Relaxed structures: Pnma SrHfO3(010) on P-4m2 AlInAs2(001) [zincblende (100)]

1 cell of SrHfO3(010) on 2 of AlInAs2(001), with [100] along [110]; the film is strained by +1.6% and +1.3% in the plane and −0.7% along its normal. The learned potential PET-MAD placed the film on the substrate, for up to three pairs of terminations. DFT then relaxed up to 6 Å on each side of the interface, with the rest of the substrate held and the rest of the film rigid, and the same atoms of each slab alone.

The interface (8 Al, 16 As, 10 Hf, 8 In, 30 O and 10 Sr atoms), relaxed in r2SCAN+rVV10:
82
Lattice="4.1398 4.1398 0 -4.1398 4.1398 0 0 0 56" pbc="T T F"
In -0.003 0.006 7.101
As 0 2.473 7.3
As 0.002 5.818 7.301
Al -2.069 6.206 8.728
Al 2.068 6.207 8.73
As -2.086 4.137 10.103
As 2.087 4.136 10.102
In 0 0 11.7
In 0 4.14 11.7
As 0 2.07 13.301
As 0 6.21 13.301
Al -2.07 2.07 14.649
Al 2.07 2.07 14.649
As -2.07 4.14 15.997
As 2.07 4.14 15.997
In 0 0 17.598
In 0 4.14 17.598
As 0 2.07 19.199
As 0 6.21 19.199
Al -2.07 2.07 20.547
Al 2.07 2.07 20.547
As -2.07 4.14 21.895
As 2.07 4.14 21.895
In 0 0 23.496
In 0 4.14 23.496
As -0.003 2.091 25.091
As 0.003 6.189 25.091
Al 2.07 2.071 26.445
Al -2.07 2.071 26.459
As -2.455 4.15 27.84
As 2.455 4.133 27.84
In 0 4.141 28.386
O 0.002 4.163 30.503
O -2.054 2.084 30.82
Hf -2.13 4.139 30.843
Hf 2.138 4.177 30.842
O 2.072 2.085 31.017
O 0.003 0.012 31.215
Sr 0.05 2.15 32.708
Sr -0.025 6.185 32.717
O -1.696 4.012 32.78
O 1.67 4.277 32.776
O -0.007 0.241 34.494
O -1.847 6.229 34.562
Hf 2.054 4.129 34.808
Hf -2.096 4.158 34.807
O 1.851 6.227 35.032
O -0.007 3.949 35.128
Sr -0.122 2.007 36.818
O 2.404 3.915 36.817
O -2.297 4.517 36.817
Sr -0.092 6.113 36.817
O 1.835 6.23 38.543
O -0.011 3.928 38.557
Hf -2.079 4.16 38.84
Hf 2.061 4.16 38.84
O -0.008 0.254 39.122
O -1.851 6.231 39.136
Sr 0.103 2.173 40.863
O -1.861 3.803 40.862
O 1.718 4.404 40.863
Sr 0.072 6.344 40.862
O -0.007 0.254 42.602
O -1.848 6.23 42.59
Hf -2.079 4.16 42.886
Hf 2.061 4.16 42.885
O -0.01 3.927 43.167
O 1.835 6.23 43.183
Sr -0.123 2.001 44.88
O 2.416 3.931 44.9
O -2.296 4.524 44.901
Sr -0.1 6.115 44.882
O -0.011 3.846 46.664
O 1.749 6.229 46.663
Hf -2.069 4.196 46.966
Hf 2.095 4.171 46.966
O -0.005 0.354 47.21
O -1.746 6.235 47.214
Sr 0.066 2.355 48.767
Sr 0.256 6.303 48.769
O -1.925 3.752 48.937
O 1.653 4.318 48.936

The strained slab of Pnma SrHfO3(010) alone (10 Hf, 30 O and 10 Sr atoms), relaxed in r2SCAN+rVV10:
50
Lattice="4.1398 4.1398 0 -4.1398 4.1398 0 0 0 32" pbc="T T F"
O -2.078 2.095 6.827
O -0.006 4.164 6.862
Hf -2.036 4.125 7.08
Hf 2.03 4.208 7.08
O -0.006 0.032 7.251
O 2.07 2.095 7.256
Sr 0.04 2.084 8.864
Sr -0.014 6.28 8.859
O -1.839 3.866 8.998
O 1.794 4.431 8.998
O -0.006 0.24 10.74
O -1.864 6.234 10.718
Hf 2.057 4.143 11.038
Hf -2.098 4.156 11.039
O -0.007 3.965 11.312
O 1.866 6.234 11.332
Sr -0.12 2.014 13.04
O 2.406 3.922 13.039
O -2.295 4.524 13.039
Sr -0.09 6.12 13.039
O -0.009 3.935 14.779
O 1.837 6.237 14.764
Hf -2.077 4.168 15.062
Hf 2.063 4.168 15.062
O -0.006 0.262 15.343
O -1.849 6.238 15.357
Sr 0.104 2.18 17.085
O -1.859 3.81 17.084
O 1.72 4.411 17.084
Sr 0.074 6.351 17.084
O -0.005 0.261 18.824
O -1.846 6.237 18.811
Hf -2.077 4.167 19.107
Hf 2.063 4.168 19.107
O -0.008 3.934 19.389
O 1.837 6.237 19.405
Sr -0.121 2.008 21.102
O 2.418 3.938 21.122
O -2.294 4.531 21.122
Sr -0.098 6.122 21.104
O -0.009 3.853 22.886
O 1.751 6.236 22.885
Hf -2.067 4.203 23.188
Hf 2.097 4.179 23.188
O -0.003 0.361 23.431
O -1.744 6.242 23.435
Sr 0.068 2.363 24.988
Sr 0.258 6.31 24.99
O -1.923 3.76 25.158
O 1.655 4.326 25.157

The interface (8 Al, 16 As, 10 Hf, 8 In, 30 O and 10 Sr atoms), relaxed in r2SCAN+rVV10:
82
Lattice="4.1398 4.1398 0 -4.1398 4.1398 0 0 0 56" pbc="T T F"
In -0.003 0.006 7.067
As 0 2.473 7.266
As 0.002 5.818 7.267
Al -2.069 6.206 8.694
Al 2.068 6.207 8.696
As -2.086 4.137 10.069
As 2.087 4.136 10.068
In 0 0 11.665
In 0 4.14 11.665
As 0 2.07 13.266
As 0 6.21 13.266
Al -2.07 2.07 14.614
Al 2.07 2.07 14.614
As -2.07 4.14 15.963
As 2.07 4.14 15.963
In 0 0 17.564
In 0 4.14 17.564
As 0 2.07 19.165
As 0 6.21 19.165
Al -2.07 2.07 20.513
Al 2.07 2.07 20.513
As -2.07 4.14 21.861
As 2.07 4.14 21.861
In 0 0 23.462
In 0 4.14 23.462
As 0.007 6.199 25.037
As -0.009 2.087 25.071
Al -2.042 6.188 26.388
Al 2.04 6.199 26.421
As 2.424 4.123 27.827
As -2.432 4.166 27.801
In -0.008 3.895 28.479
O -0.215 3.458 30.572
O 0.201 6.848 30.72
Sr -1.877 5.545 30.761
Sr 2.229 5.558 30.754
O 0.32 1.21 32.335
O 2.121 3.571 32.384
Hf 0.068 7.421 32.606
Hf 0.074 3.302 32.66
O -1.999 3.009 32.894
O -0.23 5.318 33.001
O 0.403 3.004 34.665
Sr -2.104 5.209 34.702
Sr 2.025 5.251 34.684
O -0.155 7.763 34.682
O -2.01 3.023 36.408
O -0.164 5.325 36.394
Hf 0.062 3.256 36.691
Hf 0.061 7.395 36.691
O 0.289 1.186 36.987
O 2.133 3.489 36.973
O -0.282 3.499 38.714
Sr -1.927 5.439 38.714
Sr 2.243 5.408 38.714
O 0.279 7.038 38.714
O 0.293 1.185 40.441
O 2.133 3.489 40.453
Hf 0.062 3.256 40.737
Hf 0.062 7.395 40.737
O -2.01 3.022 41.018
O -0.165 5.325 41.034
O 0.405 3.01 42.759
Sr -2.092 5.208 42.759
Sr 2.018 5.242 42.76
O -0.157 7.752 42.759
O -2.01 3.023 44.499
O -0.164 5.325 44.485
Hf 0.052 3.229 44.763
Hf 0.034 7.388 44.763
O 0.309 1.184 45.071
O 2.13 3.506 45.054
O -0.21 3.497 46.801
O 0.283 7.1 46.8
Sr 2.169 5.321 46.944
Sr -2.015 5.364 46.948
O 0.066 1.179 48.557
O 2.127 3.258 48.56
Hf 0.025 3.296 48.723
Hf 0.098 7.357 48.723
O -2.013 3.24 48.927
O 0.048 5.319 48.951

The strained slab of Pnma SrHfO3(010) alone (10 Hf, 30 O and 10 Sr atoms), relaxed in r2SCAN+rVV10:
50
Lattice="4.1398 4.1398 0 -4.1398 4.1398 0 0 0 32" pbc="T T F"
O -0.34 3.437 6.845
O 0.218 7.018 6.845
Sr -1.743 5.423 7.019
Sr 2.206 5.614 7.021
O 0.402 1.216 8.572
O 2.138 3.619 8.578
Hf 0.097 3.291 8.818
Hf 0.074 7.455 8.818
O -2.01 2.967 9.116
O -0.252 5.348 9.118
O 0.408 3.048 10.877
Sr -2.1 5.231 10.905
Sr 2.014 5.259 10.908
O -0.161 7.775 10.877
O -2.012 3.046 12.613
O -0.165 5.348 12.598
Hf 0.06 3.279 12.896
Hf 0.06 7.418 12.896
O 0.288 1.209 13.192
O 2.131 3.512 13.178
O -0.283 3.522 14.918
Sr 2.241 5.431 14.919
Sr -1.929 5.462 14.918
O 0.277 7.061 14.918
O 0.291 1.208 16.645
O 2.132 3.512 16.658
Hf 0.06 3.279 16.941
Hf 0.06 7.418 16.941
O -2.011 3.045 17.223
O -0.166 5.348 17.239
O 0.403 3.033 18.964
Sr -2.093 5.231 18.964
Sr 2.017 5.265 18.965
O -0.158 7.775 18.964
O -2.012 3.046 20.704
O -0.165 5.348 20.689
Hf 0.05 3.252 20.968
Hf 0.033 7.41 20.968
O 0.307 1.207 21.276
O 2.129 3.529 21.258
O -0.211 3.52 23.005
O 0.282 7.123 23.005
Sr 2.168 5.344 23.148
Sr -2.016 5.387 23.153
O 0.065 1.202 24.762
O 2.125 3.28 24.765
Hf 0.024 3.319 24.928
Hf 0.097 7.38 24.927
O -2.014 3.262 25.132
O 0.047 5.342 25.155
